Relaxed surfaces of Y2Co2O7 (Fd-3m)

Miller indices refer to the conventional cell with roughly a = 9.8 Å. A slab's termination, or an adsorbate's site, needn't be the most stable one. Unless it was free, the lattice is the bulk crystal's, which may come from another functional.

A (111) slab (8 Co, 28 O and 8 Y atoms), relaxed in r2SCAN with the first 18 atoms held:
44
Lattice="6.9366 0 0 -3.4626 6.0116 0 0 0 25.2448" pbc="T T F"
Y 0 0 10.93
Y 3.468 0 10.93
Co -1.731 3.006 10.93
Y 1.737 3.006 10.93
O 1.74 5.009 11.637
O -0.327 2.194 11.906
O 3.785 2.204 11.931
O -1.711 4.606 11.893
O 0.356 0.175 13.313
O 3.139 0.19 13.323
O 1.713 2.626 13.344
Co 0.003 2.003 13.761
Co 3.471 2.003 13.761
Co -1.728 5.008 13.761
Y 1.74 5.008 13.761
O 5.229 1.379 14.179
O -0.351 3.83 14.209
O 3.804 3.815 14.199
O -0.365 2.222 7.599
O 3.83 2.224 7.607
O -1.722 4.585 7.655
Y 1.737 1.027 7.896
Co 5.207 1.067 8.114
Co -0.071 3.963 8.117
Co 3.54 3.957 8.123
O 1.731 3.38 8.324
O 0.322 5.836 8.268
O 3.164 5.83 8.26
O 1.734 1 10.007
O 5.193 1.365 10.003
O -0.303 3.83 10.004
O 3.782 3.822 10.005
O 0.324 1.842 15.565
O 3.178 1.804 15.556
O -1.749 5.381 15.552
O 1.74 5.009 15.915
Co 1.729 1.025 16.629
Y 5.248 1.062 16.559
Y -0.061 3.998 16.557
Y 3.522 3.961 16.561
O 0.356 0.191 17.444
O 3.115 0.204 17.426
O 1.736 2.6 17.448
O -1.726 3.002 17.429

A (100) slab (12 Co, 42 O and 12 Y atoms), relaxed in r2SCAN:
66
Lattice="6.9375 0 0 -0.002 6.9431 0 0 0 30.0085" pbc="T T F"
Y 2.254 1.767 8.018
Co 5.04 5.222 8.439
O 6.7 5.2 8.375
O 0.255 1.738 8.564
O 4.695 3.607 8.771
O 4.765 6.838 8.821
O 2.142 6.755 8.946
O 2.09 3.681 8.999
O 3.543 1.746 9.689
Y 0.075 0.079 9.96
Y 0.006 3.374 9.976
Co 3.421 0.044 10.241
Co 3.401 3.441 10.249
O 3.445 5.216 10.884
O 0.002 5.205 11.181
O 4.883 3.17 11.346
O 2.016 0.322 11.398
O 4.871 0.327 11.386
O 2.033 3.141 11.444
O 6.916 1.741 11.764
Y 5.222 5.21 12.511
Co 1.712 1.728 12.602
Co 5.215 1.746 12.569
Y 1.676 5.214 12.564
O 3.48 1.719 13.344
O 5.56 0.335 13.812
O 1.392 0.363 13.797
O 1.383 3.125 13.835
O 5.543 3.135 13.761
O 3.464 5.208 13.752
O 6.919 5.208 14.224
Co 6.925 0.004 15.01
Y 3.498 3.461 14.996
Co 6.924 3.476 15.01
Y 3.498 6.933 15.024
O 6.921 1.738 15.796
O 1.391 3.835 16.223
O 5.558 3.807 16.208
O 1.382 6.596 16.186
O 3.464 1.736 16.269
O 5.543 6.609 16.259
O 3.479 5.191 16.677
Co 1.711 5.2 17.418
Y 1.676 1.742 17.456
Y 5.222 1.74 17.51
Co 5.213 5.218 17.451
O 6.913 5.213 18.255
O 2.014 3.795 18.622
O 4.87 3.8 18.635
O 2.03 6.613 18.576
O 4.88 6.642 18.674
O 0.002 1.734 18.84
O 3.444 1.745 19.136
Co 3.419 3.516 19.779
Co 3.399 6.913 19.772
Y 0.001 6.846 20.045
Y 0.074 3.55 20.062
O 3.54 5.218 20.332
O 2.088 0.211 21.02
O 2.142 3.285 21.075
O 4.693 0.137 21.25
O 4.765 3.367 21.199
O 0.252 5.21 21.457
O 6.699 1.729 21.646
Co 5.04 1.751 21.582
Y 2.252 5.24 22.003

A (110) slab (12 Co, 42 O and 12 Y atoms), relaxed in r2SCAN with the first 22 atoms held:
66
Lattice="6.9366 0 0 0.0057 9.8165 0 0 0 24.35" pbc="T T F"
Co 0.003 0.002 11.142
Co 3.471 0.002 11.142
O 5.226 3.206 11.118
O 1.74 3.683 11.142
Y 0.006 4.91 11.142
Y 3.474 4.91 11.142
O 5.208 6.137 11.143
O 5.234 9.068 11.124
O 1.713 0.752 11.161
O 1.722 6.614 11.166
O 3.804 1.23 12.546
O 0.338 8.592 12.547
O 3.163 8.599 12.521
O 6.586 1.236 12.562
Y 1.74 2.457 12.876
Co 5.208 2.457 12.876
Co 1.743 7.365 12.876
Y 5.211 7.365 12.876
O 3.83 3.678 13.19
O 6.613 3.684 13.207
O 0.322 6.132 13.232
O 3.147 6.138 13.206
O 1.741 1.253 7.512
O 1.729 4.433 7.543
O 5.208 5.439 7.545
O 5.217 8.62 7.534
O 5.196 1.693 7.787
Co 3.469 4.938 7.831
Co 0.008 4.957 7.846
O 1.774 8.228 7.758
Y 3.463 0.008 7.874
Y 0.056 9.779 7.874
O 3.79 3.624 9.128
O 6.627 3.616 9.079
O 0.322 6.237 9.083
Y 1.724 2.524 9.233
O 3.145 6.234 9.151
Y 5.206 7.335 9.261
Co 5.199 2.387 9.386
Co 1.764 7.472 9.404
O 3.749 1.242 9.791
O 6.648 1.226 9.757
O 0.315 8.571 9.783
O 3.196 8.614 9.777
O 1.799 8.244 14.534
O 5.22 1.635 14.551
O 1.726 4.158 14.569
Co 3.448 4.886 14.6
Co 6.926 4.942 14.602
O 5.167 5.679 14.571
Y 6.935 0.09 14.83
O 1.773 1.363 14.789
O 5.259 8.503 14.787
Y 3.533 0.078 14.907
O 3.01 6.14 15.95
O 0.334 6.192 15.915
O 3.836 3.821 16
O 6.552 3.81 16.014
Co 1.761 7.448 16.124
Co 5.223 2.501 16.236
Y 1.685 2.815 16.344
Y 5.092 7.034 16.31
O 6.684 1.489 16.694
O 0.483 8.435 16.709
O 3.224 8.435 16.656
O 3.823 1.545 16.751

A (331) slab (20 Co, 70 O and 20 Y atoms, net moment 1.3 μB), relaxed in r2SCAN with the first 43 atoms held:
110
Lattice="6.9366 0 0 -3.4569 15.1296 0 0 0 26.9593" pbc="T T F"
Co 0.003 4.778 11.393
Co 3.471 4.778 11.393
Co -1.726 12.342 11.393
Y 1.743 12.342 11.393
O 1.76 4.043 11.547
O -0.321 11.224 11.995
O 3.79 11.223 12.021
O 1.734 1.194 12.237
O 5.185 1.664 12.151
Y 0 0 12.518
Y 3.468 0 12.518
O 0.335 6.294 12.477
O 3.117 6.304 12.492
Y -1.728 7.565 12.518
Co 1.74 7.565 12.518
O 0.362 8.825 12.544
O 3.144 8.835 12.558
O 1.745 13.935 12.799
O -1.705 13.466 12.885
O -0.311 3.906 13.014
O 3.801 3.906 13.041
O 1.719 11.087 13.489
Y 1.737 2.787 13.643
Co 5.205 2.787 13.643
Co 0.009 10.352 13.643
Co 3.477 10.352 13.643
O -1.702 9.617 13.797
O -0.327 1.668 14.245
O 3.785 1.668 14.272
O 1.722 7.238 14.401
O 5.208 6.769 14.487
O -0.345 11.879 14.742
O 3.809 11.869 14.728
Y 0.006 5.574 14.768
Y 3.474 5.574 14.768
Co -1.723 13.139 14.768
Y 1.746 13.139 14.768
O -3.1 14.4 14.794
O -0.318 14.41 14.809
O 1.74 4.38 15.049
O 5.226 3.911 15.135
O 0.338 9.48 15.291
O 3.163 9.481 15.265
O 5.205 5.249 7.586
O 1.755 5.723 7.755
O 1.739 2.843 8.159
Y 3.52 4.046 8.212
Y 0.004 4.12 8.206
O 5.245 2.508 8.461
O 0.341 7.914 8.646
O 3.153 7.935 8.64
O -1.728 14.844 8.924
Co 1.737 6.819 9.101
Y 5.158 6.818 9.057
O 1.738 13.93 9.05
Co 0.014 14.445 9.3
Co 3.45 14.412 9.291
O 0.28 5.71 9.799
O 3.169 5.667 9.776
O 1.745 10.823 9.89
O -1.747 11.325 9.991
Y 1.728 1.948 10.113
O 3.788 0.845 10.199
Co 5.227 2.121 10.223
O 6.602 0.858 10.268
O -0.276 3.314 10.337
Y 0.106 9.544 10.308
Y 3.394 9.553 10.297
O 3.774 3.266 10.35
O -1.72 8.418 10.534
O 1.759 7.909 10.704
O -0.262 13.431 10.825
O 3.767 13.455 10.873
O 5.179 5.507 11.22
O 1.719 1.587 15.724
Co 1.731 8.417 15.824
Y -1.727 8.47 15.828
Co 0.007 0.816 15.894
Co 3.451 0.823 15.889
O 5.206 0.078 16.035
O 0.312 7.295 16.421
O 3.157 7.301 16.413
O -1.731 12.681 16.587
O -0.397 2.363 16.935
O 3.837 2.357 16.939
Co 5.222 3.538 16.876
O 1.748 12.49 16.884
Y 1.762 3.481 17.07
O -0.29 4.793 17.12
O 3.797 4.783 17.112
O 1.764 9.553 17.311
Y 0.013 11.227 17.322
Y 3.481 11.229 17.327
O 0.376 0.048 17.498
O 3.085 0.029 17.488
O -1.722 9.873 17.502
Co 0.098 6.362 18.046
Co -1.727 13.921 18.01
Y 1.737 14.272 18.046
Co 3.392 6.363 18.05
O 5.206 6.969 18.072
O 1.753 5.542 18.253
O -0.282 13.074 18.719
O 3.774 13.087 18.727
Co 1.747 9.027 19.156
O 0.397 7.597 19.259
O 3.092 7.604 19.266
Y -1.728 8.802 19.326
O 0.281 10.045 19.424
O 3.219 10.05 19.429

A (331) slab (20 Co, 70 O and 20 Y atoms, net moment 0.5 μB), relaxed in r2SCAN with the first 43 atoms held:
110
Lattice="6.9366 0 0 -3.4569 15.1296 0 0 0 26.9593" pbc="T T F"
Co 0.003 4.778 11.393
Co 3.471 4.778 11.393
Co -1.726 12.342 11.393
Y 1.743 12.342 11.393
O 1.76 4.043 11.547
O -0.321 11.224 11.995
O 3.79 11.223 12.021
O 1.734 1.194 12.237
O 5.185 1.664 12.151
Y 0 0 12.518
Y 3.468 0 12.518
O 0.335 6.294 12.477
O 3.117 6.304 12.492
Y -1.728 7.565 12.518
Co 1.74 7.565 12.518
O 0.362 8.825 12.544
O 3.144 8.835 12.558
O 1.745 13.935 12.799
O -1.705 13.466 12.885
O -0.311 3.906 13.014
O 3.801 3.906 13.041
O 1.719 11.087 13.489
Y 1.737 2.787 13.643
Co 5.205 2.787 13.643
Co 0.009 10.352 13.643
Co 3.477 10.352 13.643
O -1.702 9.617 13.797
O -0.327 1.668 14.245
O 3.785 1.668 14.272
O 1.722 7.238 14.401
O 5.208 6.769 14.487
O -0.345 11.879 14.742
O 3.809 11.869 14.728
Y 0.006 5.574 14.768
Y 3.474 5.574 14.768
Co -1.723 13.139 14.768
Y 1.746 13.139 14.768
O -3.1 14.4 14.794
O -0.318 14.41 14.809
O 1.74 4.38 15.049
O 5.226 3.911 15.135
O 0.338 9.48 15.291
O 3.163 9.481 15.265
O 5.205 5.245 7.588
O 1.755 5.713 7.751
O 1.738 2.835 8.158
Y 3.516 4.041 8.207
Y 0.007 4.118 8.203
O 5.246 2.504 8.46
O 0.354 7.903 8.645
O 3.147 7.925 8.638
O -1.721 14.841 8.924
O 1.732 13.931 9.039
Co 1.742 6.824 9.096
Y 5.156 6.8 9.072
Co 0.016 14.443 9.298
Co 3.451 14.413 9.288
O 0.283 5.708 9.797
O 3.164 5.664 9.774
O 1.745 10.821 9.889
O -1.747 11.319 9.99
Y 1.729 1.948 10.115
O 3.79 0.845 10.199
Co 5.228 2.12 10.221
O 6.603 0.858 10.267
O -0.275 3.313 10.336
O 3.775 3.266 10.348
Y 0.1 9.556 10.322
Y 3.396 9.56 10.31
O -1.719 8.415 10.527
O 1.757 7.913 10.704
O -0.263 13.433 10.825
O 3.766 13.455 10.871
O 5.179 5.507 11.215
O 1.72 1.587 15.723
Co 1.736 8.408 15.83
Co 0.011 0.819 15.891
Co 3.45 0.824 15.889
Y -1.725 8.457 15.851
O 5.208 0.082 16.032
O 0.323 7.305 16.42
O 3.143 7.312 16.412
O -1.737 12.692 16.589
O -0.396 2.359 16.938
O 3.836 2.357 16.939
Co 5.221 3.534 16.877
O 1.745 12.494 16.891
Y 1.76 3.49 17.075
O -0.302 4.79 17.123
O 3.806 4.782 17.118
O 1.757 9.56 17.321
Y 0.015 11.213 17.339
Y 3.474 11.217 17.362
O 0.382 0.044 17.49
O 3.085 0.027 17.48
O -1.725 9.891 17.482
O 5.207 7.023 17.938
Co 0.098 6.356 18.047
Co -1.728 13.916 18.001
Y 1.745 14.278 18.041
Co 3.393 6.358 18.054
O 1.748 5.539 18.228
O -0.297 13.085 18.722
O 3.772 13.097 18.732
Co 1.743 9.053 19.16
O 0.377 7.537 19.272
O 3.111 7.538 19.281
Y -1.726 8.791 19.307
O 0.224 10.035 19.42
O 3.27 10.035 19.428
